Relaxed surfaces of LiFe2Ga4 (P4/mmm)

Miller indices refer to the conventional cell with roughly a = 6.1 Å, c = 2.7 Å. A slab's termination, or an adsorbate's site, needn't be the most stable one. Unless it was free, the lattice is the bulk crystal's, which may come from another functional.

A (201) slab (12 Fe, 24 Ga and 6 Li atoms), relaxed in r2SCAN:
42
Lattice="5.9515 0 0 0 8.167 0 0 0 24.4945" pbc="T T F"
Li 2.976 7.906 6.448
Ga 1.34 1.914 7.041
Ga 4.612 1.914 7.041
Ga 1.363 5.784 7.179
Ga 4.588 5.784 7.179
Fe 0 7.938 7.212
Fe 2.976 3.839 7.29
Ga 1.318 3.775 9.077
Ga 4.634 3.775 9.077
Li 2.976 1.665 9.152
Fe 2.976 5.713 9.219
Ga 1.434 7.702 9.179
Ga 4.517 7.702 9.179
Fe 0 1.616 9.295
Ga 1.375 5.713 11.149
Ga 4.577 5.713 11.149
Li 2.976 3.568 11.183
Fe 2.976 7.67 11.204
Ga 1.372 1.439 11.336
Ga 4.579 1.439 11.336
Fe 0 3.59 11.25
Fe 0 5.479 13.246
Ga 1.372 7.63 13.16
Ga 4.579 7.63 13.16
Fe 2.976 1.399 13.292
Ga 1.375 3.357 13.348
Ga 4.577 3.357 13.348
Li 2.976 5.502 13.314
Fe 0 7.453 15.202
Ga 1.434 1.367 15.317
Ga 4.517 1.367 15.317
Fe 2.976 3.356 15.277
Li 2.976 7.404 15.345
Ga 1.318 5.294 15.419
Ga 4.634 5.294 15.419
Fe 2.976 5.23 17.207
Fe 0 1.131 17.285
Ga 1.363 3.285 17.317
Ga 4.589 3.285 17.317
Ga 1.34 7.155 17.456
Ga 4.612 7.155 17.456
Li 2.976 1.164 18.049

A (111) slab (20 Fe, 40 Ga and 10 Li atoms), relaxed in r2SCAN:
70
Lattice="8.4166 0 0 0 10.1054 0 0 0 25.7854" pbc="T T F"
Ga 6.494 0.942 7.122
Ga 6.131 5.995 7.122
Fe 6.207 3.471 7.341
Fe 6.418 8.524 7.341
Li 3.883 1.499 7.626
Li 0.325 6.552 7.626
Ga 4.022 4.404 8.082
Ga 0.186 9.456 8.082
Ga 0.005 3.931 8.362
Ga 4.203 8.983 8.362
Ga 1.869 2.303 9.267
Ga 2.339 7.356 9.267
Ga 6.443 2.292 9.449
Fe 2.044 4.865 9.415
Ga 6.182 7.345 9.449
Fe 2.165 9.918 9.415
Fe 6.266 4.845 9.474
Fe 6.359 9.898 9.474
Li 4.143 3.075 10.403
Li 0.066 8.128 10.403
Ga 0.044 0.72 10.476
Ga 4.164 5.773 10.476
Ga 4.231 0.453 10.61
Ga 8.394 5.505 10.61
Fe 6.324 1.335 11.746
Ga 1.915 3.854 11.69
Ga 6.456 3.854 11.741
Fe 6.301 6.388 11.746
Ga 2.293 8.907 11.69
Ga 6.169 8.907 11.741
Fe 2.121 1.335 11.76
Fe 2.088 6.388 11.76
Ga 8.411 2.246 12.828
Ga 4.214 7.298 12.828
Li 4.173 4.643 12.893
Li 0.035 9.696 12.893
Ga 4.214 1.988 12.959
Ga 8.41 7.041 12.959
Ga 6.169 0.379 14.046
Fe 2.088 2.9 14.028
Fe 6.302 2.898 14.041
Ga 6.456 5.432 14.046
Fe 2.12 7.952 14.028
Fe 6.323 7.951 14.041
Ga 2.293 0.381 14.097
Ga 1.915 5.434 14.097
Ga 8.395 3.782 15.177
Ga 4.23 8.834 15.177
Ga 4.165 3.515 15.311
Ga 0.043 8.567 15.311
Li 0.065 1.159 15.385
Li 4.143 6.212 15.385
Ga 6.181 1.942 16.338
Fe 6.267 4.441 16.314
Ga 6.444 6.995 16.338
Fe 6.358 9.494 16.314
Fe 2.044 4.422 16.372
Fe 2.164 9.475 16.372
Ga 2.34 1.932 16.52
Ga 1.868 6.984 16.52
Ga 4.203 0.303 17.425
Ga 0.006 5.356 17.425
Ga 4.023 4.883 17.705
Ga 0.186 9.936 17.705
Li 0.325 2.735 18.16
Li 3.883 7.788 18.16
Fe 6.417 0.763 18.447
Fe 6.208 5.816 18.447
Ga 6.132 3.292 18.665
Ga 6.493 8.345 18.665

A (101) slab (20 Fe, 40 Ga and 10 Li atoms), relaxed in r2SCAN:
70
Lattice="5.9515 0 0 0 13.1514 0 0 0 26.7947" pbc="T T F"
Fe 2.976 0.278 7.342
Li 2.976 4.019 7.643
Li 2.976 10.492 7.719
Ga 1.297 1.934 7.825
Ga 4.655 1.934 7.825
Ga 1.278 8.382 7.934
Ga 4.673 8.382 7.934
Fe 0 10.398 8.429
Fe 0 3.885 8.478
Ga 1.356 5.913 8.784
Ga 4.595 5.913 8.784
Ga 1.327 12.443 8.794
Ga 4.625 12.443 8.794
Fe 2.976 7.728 9.563
Fe 2.976 1.17 9.669
Ga 1.4 3.032 10.293
Ga 4.551 3.032 10.293
Ga 1.42 9.622 10.298
Ga 4.531 9.622 10.298
Li 2.976 5.077 10.714
Li 2.976 11.691 10.767
Fe 0 5.066 10.926
Fe 0 11.639 10.892
Ga 1.355 0.532 11.437
Ga 4.597 0.532 11.437
Ga 1.375 7.106 11.399
Ga 4.576 7.106 11.399
Fe 2.976 2.372 12.147
Fe 2.976 8.942 12.146
Ga 1.383 4.219 12.81
Ga 4.569 4.219 12.81
Ga 1.373 10.786 12.815
Ga 4.578 10.786 12.815
Fe 0 6.281 13.383
Li 2.976 6.264 13.391
Fe 0 12.818 13.414
Li 2.976 12.835 13.406
Ga 1.382 1.728 13.987
Ga 4.569 1.728 13.987
Ga 1.373 8.312 13.982
Ga 4.578 8.312 13.982
Fe 2.976 3.575 14.65
Fe 2.976 10.157 14.652
Ga 1.354 5.415 15.359
Ga 4.597 5.415 15.359
Ga 1.375 11.993 15.398
Ga 4.576 11.993 15.398
Fe 0 0.882 15.871
Fe 0 7.46 15.905
Li 2.976 7.408 16.029
Li 2.976 0.871 16.083
Ga 1.4 2.916 16.504
Ga 4.551 2.916 16.504
Ga 1.42 9.476 16.499
Ga 4.531 9.476 16.499
Fe 2.976 4.777 17.128
Fe 2.976 11.37 17.234
Ga 1.356 0.034 18.013
Ga 4.595 0.034 18.013
Ga 1.327 6.656 18.004
Ga 4.625 6.656 18.004
Fe 0 2.062 18.319
Fe 0 8.7 18.368
Ga 1.278 10.717 18.863
Ga 4.673 10.717 18.863
Ga 1.297 4.013 18.972
Ga 4.655 4.013 18.972
Li 2.976 8.607 19.082
Li 2.976 1.929 19.154
Fe 2.976 5.669 19.456
